Relaxed surfaces of Mn3Al4Ge2 (Fdd2)

Miller indices refer to the conventional cell with roughly a = 14.2 Å, b = 8.8 Å, c = 8.1 Å. A slab's termination, or an adsorbate's site, needn't be the most stable one. Unless it was free, the lattice is the bulk crystal's, which may come from another functional.

A (010) slab (24 Al, 12 Ge and 18 Mn atoms), relaxed in r2SCAN:
54
Lattice="8.1917 0 0 4.0722 7.0736 0 0 0 25.3564" pbc="T T F"
Ge 0.731 1.23 6.94
Al 4.853 3.675 6.963
Ge 8.989 6.048 6.998
Mn 6.301 1.306 7.13
Al 7.541 3.678 7.091
Al 3.519 5.946 7.117
Al 3.553 1.349 7.179
Mn 2.045 3.543 7.168
Mn 6.288 6.03 7.294
Al 5.331 2.353 9.315
Mn 8.068 2.359 9.269
Al 9.397 4.752 9.32
Al 10.709 7.046 9.325
Al 1.189 0.042 9.356
Ge 2.575 2.376 9.42
Ge 6.679 4.633 9.415
Mn 7.978 7.063 9.364
Mn 3.955 4.694 9.46
Ge 4.775 1.051 11.508
Al 7.548 1.096 11.526
Al 8.842 3.421 11.54
Mn 2.087 1.06 11.566
Al 3.447 3.413 11.64
Mn 6.106 3.454 11.594
Al 7.556 5.779 11.601
Mn 10.308 5.778 11.56
Ge 4.822 5.85 11.622
Ge 6.886 2.314 13.736
Al 9.582 6.951 13.716
Al 1.426 2.242 13.755
Mn 4.18 2.244 13.796
Ge 2.714 4.587 13.847
Al 5.49 4.633 13.831
Mn 8.221 4.599 13.79
Mn 4.048 6.991 13.764
Al 6.786 6.958 13.817
Ge 8.741 1.097 15.943
Mn 6.017 1.157 15.898
Ge 8.708 5.915 15.936
Al 3.267 1.217 16.036
Al 4.579 3.51 16.032
Mn 10.04 3.527 15.992
Al 7.323 3.58 16
Al 11.465 5.889 16.04
Mn 6.009 5.897 16.086
Mn 8.353 2.496 18.061
Mn 4.109 0.009 18.189
Al 5.582 2.41 18.24
Mn 4.245 4.845 18.225
Al 9.689 4.888 18.176
Al 1.415 0.142 18.267
Al 6.918 0.141 18.393
Ge 2.859 2.515 18.359
Ge 6.867 4.767 18.415

A (010) slab (24 Al, 12 Ge and 18 Mn atoms), relaxed in r2SCAN:
54
Lattice="8.1917 0 0 4.0722 7.0736 0 0 0 25.325" pbc="T T F"
Al 2.625 0.128 6.939
Ge 10.866 4.843 6.94
Ge 6.609 2.455 6.988
Mn 8.049 0.148 7.102
Al 5.285 0.193 7.104
Al 9.433 2.477 7.118
Al 5.396 4.889 7.134
Mn 3.92 2.581 7.183
Mn 8.141 4.901 7.239
Ge 0.751 1.11 9.319
Al 3.522 1.177 9.317
Mn 2.151 3.519 9.34
Al 7.638 3.475 9.307
Al 3.564 5.81 9.327
Mn 6.292 1.168 9.373
Al 4.91 3.527 9.397
Mn 6.335 5.892 9.385
Ge 9.026 5.962 9.404
Mn 8.126 2.236 11.514
Ge 2.711 2.297 11.543
Al 5.416 6.952 11.532
Mn 8.093 6.982 11.543
Al 5.433 2.215 11.579
Mn 4.062 4.604 11.628
Ge 6.753 4.555 11.566
Al 9.519 4.597 11.567
Al 10.822 6.916 11.552
Mn 2.031 1.063 13.7
Al 7.479 5.748 13.744
Ge 4.722 1.013 13.755
Al 7.488 1.056 13.756
Al 3.388 3.409 13.794
Mn 6.065 3.442 13.776
Al 8.793 3.374 13.771
Ge 4.758 5.831 13.783
Mn 10.176 5.767 13.808
Mn 4.299 2.345 15.942
Ge 6.99 2.419 15.919
Al 6.946 7.055 15.927
Al 1.529 2.265 15.996
Ge 2.79 4.638 16.007
Al 5.558 4.704 16.006
Mn 8.329 4.695 15.952
Mn 4.186 7.047 15.983
Al 9.675 7.002 16.014
Mn 6.1 1.357 18.08
Mn 5.954 6.109 18.141
Al 3.355 1.345 18.191
Al 7.319 3.722 18.22
Mn 10.082 3.677 18.219
Al 11.466 6.007 18.206
Ge 8.643 5.985 18.334
Ge 8.826 1.299 18.383
Al 4.658 3.658 18.385

A (101) slab (24 Al, 12 Ge and 18 Mn atoms), relaxed in r2SCAN with the first 18 atoms held:
54
Lattice="8.1857 0 0 0 8.787 0 0 0 23.8191" pbc="T T F"
Ge 0.668 2.166 10.679
Al 3.403 2.203 10.746
Ge 4.761 4.424 10.679
Al 7.496 4.387 10.746
Mn 6.122 2.227 10.769
Mn 2.029 4.363 10.769
Mn 4.077 0.046 11.929
Mn 8.17 6.544 11.929
Al 2.744 6.612 11.864
Al 5.41 6.592 11.931
Al 1.318 8.785 11.931
Al 6.837 8.765 11.864
Mn 2.06 2.217 13.061
Ge 4.782 2.227 13.14
Al 7.493 2.168 13.126
Ge 0.689 4.363 13.14
Al 3.4 4.423 13.126
Mn 6.153 4.373 13.061
Ge 6.661 0.043 6.886
Ge 2.568 6.547 6.886
Al 1.127 0.036 7.218
Al 5.22 6.554 7.218
Mn 7.96 6.615 7.36
Mn 3.867 8.761 7.361
Al 4.803 2.305 8.175
Al 0.71 4.285 8.175
Al 7.486 2.1 8.251
Al 3.393 4.489 8.251
Mn 2.097 2.083 8.417
Mn 6.189 4.507 8.417
Al 5.491 0.09 9.505
Al 1.398 6.5 9.504
Mn 4.115 6.642 9.57
Mn 0.022 8.735 9.571
Ge 6.796 6.658 9.68
Ge 2.703 8.719 9.68
Ge 2.763 0.048 14.16
Ge 6.856 6.542 14.161
Al 1.443 6.632 14.258
Mn 4.083 6.634 14.267
Al 5.536 8.745 14.258
Mn 8.176 8.743 14.267
Mn 6.025 2.126 15.49
Al 0.521 2.219 15.542
Al 4.614 4.371 15.542
Mn 1.932 4.464 15.49
Al 3.216 2.169 15.667
Al 7.308 4.421 15.667
Mn 0.088 6.668 16.522
Mn 4.181 8.709 16.522
Al 5.634 6.619 16.573
Al 1.541 8.758 16.573
Ge 7.032 0.169 16.754
Ge 2.938 6.421 16.754

A (313) slab (40 Al, 20 Ge and 30 Mn atoms, net moment 0.2 μB), relaxed in r2SCAN with the first 36 atoms held:
90
Lattice="8.1857 0 0 2.0612 13.6474 0 0 0 24.0648" pbc="T T F"
Ge 4.761 3.982 10.004
Mn 8.214 8.476 10.012
Al 8.898 13.028 9.996
Mn 2.029 3.9 10.075
Al 7.496 3.929 10.059
Ge 2.75 8.446 10.086
Al 5.461 8.507 10.088
Al 3.379 13.03 10.065
Mn 6.138 13.077 10.076
Mn 2.06 1.233 11.732
Al 2.744 5.788 11.717
Ge 8.854 10.288 11.698
Ge 4.782 1.223 11.811
Al 7.493 1.168 11.782
Mn 8.17 5.705 11.761
Al 5.41 5.751 11.776
Al 3.403 10.306 11.771
Mn 6.122 10.324 11.8
Mn 6.153 3.315 12.291
Al 1.318 7.869 12.344
Al 6.837 7.867 12.275
Al 7.496 12.415 12.338
Ge 4.761 12.469 12.283
Ge 0.689 3.285 12.365
Al 3.4 3.346 12.367
Mn 4.077 7.916 12.355
Mn 2.029 12.386 12.354
Mn 6.109 0.544 14.04
Al 0.683 0.627 13.995
Ge 6.793 5.127 13.977
Mn 2.06 9.72 14.011
Al 3.349 0.59 14.054
Al 1.342 5.145 14.05
Mn 4.061 5.163 14.079
Ge 4.782 9.709 14.09
Al 7.493 9.655 14.061
Ge 2.605 7.132 6.864
Al 7.332 2.39 7.174
Al 4.725 2.65 7.181
Al 5.197 6.952 7.218
Al 3.438 11.486 7.231
Mn 6.218 11.583 7.237
Ge 8.997 11.7 7.186
Mn 2.002 2.391 7.296
Mn 7.992 7.045 7.386
Ge 6.607 9.167 7.452
Ge 2.843 0.015 7.627
Al 8.795 4.553 7.571
Al 5.546 0.186 7.735
Al 3.316 4.755 7.675
Al 9.431 9.18 7.748
Mn 0.124 0.087 7.775
Mn 6.165 4.711 7.869
Mn 3.968 9.109 7.917
Al 1.42 6.321 9.423
Al 7.5 10.859 9.43
Ge 0.618 1.819 9.485
Al 3.416 1.796 9.508
Mn 4.104 6.398 9.524
Mn 2.084 10.855 9.464
Al 4.821 10.956 9.497
Mn 6.11 1.849 9.608
Ge 6.822 6.408 9.607
Al 4.752 2.742 14.543
Mn 1.99 2.737 14.623
Al 7.487 2.689 14.582
Al 5.485 7.243 14.587
Mn 8.13 7.225 14.624
Ge 2.671 7.335 14.554
Al 3.448 11.823 14.608
Mn 6.163 11.806 14.58
Ge 8.866 11.792 14.613
Mn 8.138 4.472 16.296
Mn 6.106 9.002 16.327
Mn 4.019 13.636 16.322
Ge 2.71 4.492 16.42
Al 5.444 4.512 16.387
Al 3.379 9.048 16.426
Al 8.855 9.058 16.356
Al 9.506 13.552 16.432
Ge 6.682 13.562 16.475
Mn 6.116 2.045 16.694
Mn 4.094 6.62 16.726
Mn 2.093 11.214 16.792
Al 3.366 2.123 16.867
Al 1.353 6.604 16.875
Al 7.535 11.2 16.919
Ge 0.661 2.07 16.975
Al 4.806 11.251 16.956
Ge 6.9 6.705 17.059

A (310) slab (40 Al, 20 Ge and 30 Mn atoms, net moment 1 μB), relaxed in r2SCAN with the first 18 atoms held:
90
Lattice="8.1917 0 0 -0.0237 14.9586 0 0 0 22.6872" pbc="T T F"
Mn 2.032 2.008 11.321
Ge 4.704 1.976 11.295
Al 7.503 2.001 11.345
Al 5.459 4.45 11.319
Mn 0.001 4.489 11.332
Al 4.683 6.931 11.349
Al 7.481 6.948 11.347
Ge 2.644 9.401 11.324
Al 7.495 11.925 11.321
Al 2.624 14.449 11.328
Al 5.421 14.439 11.341
Mn 8.098 14.453 11.338
Ge 2.724 4.506 11.363
Mn 1.966 6.937 11.357
Al 5.444 9.429 11.372
Mn 8.164 9.405 11.365
Mn 2.037 11.914 11.361
Ge 4.76 11.931 11.392
Ge 4.418 9.553 6.787
Ge 2.8 2.244 6.931
Al 5.56 2.397 7.044
Al 7.305 4.835 7.004
Al 5.757 7.335 7.017
Al 2.863 7.375 6.957
Al 7.245 9.844 6.954
Mn 1.811 9.893 7.033
Ge 2.797 12.489 7.022
Al 7.156 14.742 6.958
Al 4.383 14.76 6.968
Mn 1.878 4.778 7.116
Ge 4.569 4.901 7.13
Al 5.517 12.193 7.055
Mn 1.691 14.822 7.13
Mn 0.035 2.239 7.218
Mn 0.178 7.298 7.165
Mn 0.038 12.281 7.174
Al 3.346 10.844 9.146
Al 3.336 0.898 9.2
Mn 6.051 0.87 9.23
Al 1.428 3.311 9.238
Mn 4.078 3.39 9.216
Al 6.783 3.445 9.219
Ge 0.534 5.817 9.243
Mn 6.07 5.931 9.227
Al 1.549 8.266 9.197
Mn 4.263 8.383 9.189
Al 0.518 10.748 9.243
Ge 6.734 13.334 9.222
Ge 0.596 0.825 9.327
Al 3.371 5.949 9.257
Ge 6.896 8.432 9.254
Mn 6.016 10.832 9.288
Al 1.406 13.258 9.273
Mn 4.095 13.305 9.281
Ge 0.557 13.087 13.339
Mn 4.178 0.616 13.444
Al 1.467 0.659 13.433
Mn 5.977 3.004 13.433
Ge 6.804 5.428 13.411
Mn 4.195 5.523 13.441
Al 3.356 7.993 13.435
Al 1.387 10.592 13.431
Mn 6.062 13.048 13.424
Ge 6.859 0.582 13.476
Al 0.491 3.124 13.452
Al 1.508 5.603 13.485
Mn 6.044 7.947 13.451
Ge 0.562 8.087 13.454
Al 6.744 10.467 13.461
Mn 4.04 10.566 13.468
Al 3.322 13.038 13.455
Al 3.302 3.049 13.555
Mn 0.007 1.598 15.507
Mn 0.143 6.584 15.536
Mn 1.943 9.127 15.538
Mn 8.155 11.69 15.455
Ge 4.595 8.936 15.612
Al 5.479 11.523 15.597
Mn 1.56 14.02 15.597
Al 5.483 1.672 15.654
Mn 1.736 4.033 15.659
Al 7.184 4.065 15.675
Al 2.843 6.53 15.712
Al 5.739 6.538 15.669
Al 7.34 9.052 15.704
Ge 2.74 11.692 15.699
Al 4.277 14.078 15.738
Ge 2.742 1.324 15.754
Ge 4.334 4.345 15.796
Al 7.029 14.111 15.796
